Relaxed surfaces of InPtPdNa2 (Imm2)

Miller indices refer to the conventional cell with roughly a = 8.8 Å, b = 4.2 Å, c = 5.7 Å. A slab's termination, or an adsorbate's site, needn't be the most stable one. Unless it was free, the lattice is the bulk crystal's, which may come from another functional.

A (100) slab (2 In, 4 Na, 2 Pd and 2 Pt atoms), relaxed in RPBE:
10
Lattice="4.3646 0 0 0 5.8393 0 0 0 23.1457" pbc="T T F"
Na 0 2.932 7.613
In 0 5.826 9.214
Pd 2.182 1.586 9.263
Pt 2.182 4.257 9.271
Na 0 2.917 11.146
Na 2.182 5.837 12
Pt 0 1.338 13.874
In 2.182 2.906 13.932
Pd 0 4.506 13.883
Na 2.182 0.012 15.533

A (100) slab with O added as an adsorbate (4 In, 8 Na, 1 O, 4 Pd and 4 Pt atoms), relaxed in RPBE with the first 12 atoms held:
21
Lattice="4.3646 5.8393 0 -4.3646 5.8393 0 0 0 23.1457" pbc="T T F"
Na 0 2.932 6.363
Na 0 8.771 6.363
Pt -2.182 4.257 8.021
Pt 2.182 4.257 8.021
In 0 5.826 7.964
Pd -2.182 7.425 8.013
Pd 2.182 7.425 8.013
In 0 11.665 7.964
Na 0 2.917 9.896
Na 0 8.756 9.896
Na -2.182 5.837 10.75
Na 2.182 5.837 10.75
In -2.168 8.755 12.444
In 2.168 8.755 12.444
Pt 0 7.173 12.547
Pd 0 4.478 12.573
Pd 0 10.226 12.893
Pt 0 1.562 13.017
O 0 0.063 14.365
Na -2.059 5.855 14.418
Na 2.059 5.855 14.418

A (100) slab with CO added as an adsorbate (1 C, 4 In, 8 Na, 1 O, 4 Pd and 4 Pt atoms), relaxed in RPBE with the first 12 atoms held:
22
Lattice="4.3646 5.8393 0 -4.3646 5.8393 0 0 0 23.1457" pbc="T T F"
Na 0 2.932 6.363
Na 0 8.771 6.363
Pt -2.182 4.257 8.021
Pt 2.182 4.257 8.021
In 0 5.826 7.964
Pd -2.182 7.425 8.013
Pd 2.182 7.425 8.013
In 0 11.665 7.964
Na 0 2.917 9.896
Na 0 8.756 9.896
Na -2.182 5.837 10.75
Na 2.182 5.837 10.75
Pt 0 7.12 12.531
Pd 0.002 4.39 12.57
In 2.086 8.774 12.635
In -2.095 8.755 12.665
Pd -0.006 10.441 12.959
Pt -0.009 1.548 13.064
C 0.092 0.17 14.426
Na 1.826 5.842 14.454
Na -1.714 5.801 14.551
O -4.116 5.894 15.629

A (100) slab (4 In, 8 Na, 4 Pd and 4 Pt atoms), relaxed in RPBE with the first 12 atoms held:
20
Lattice="4.3646 5.8393 0 -4.3646 5.8393 0 0 0 23.1457" pbc="T T F"
Na 0 2.932 6.363
Na 0 8.771 6.363
Pt -2.182 4.257 8.021
Pt 2.182 4.257 8.021
In 0 5.826 7.964
Pd -2.182 7.425 8.013
Pd 2.182 7.425 8.013
In 0 11.665 7.964
Na 0 2.917 9.896
Na 0 8.756 9.896
Na -2.182 5.837 10.75
Na 2.182 5.837 10.75
Pt 0.01 1.349 12.641
Pd 0.009 4.517 12.648
Pt 0.01 7.193 12.63
In -2.169 2.913 12.713
In -2.176 8.753 12.72
Pd 0.009 10.354 12.665
Na -2.155 5.867 14.315
Na 2.194 5.869 14.306
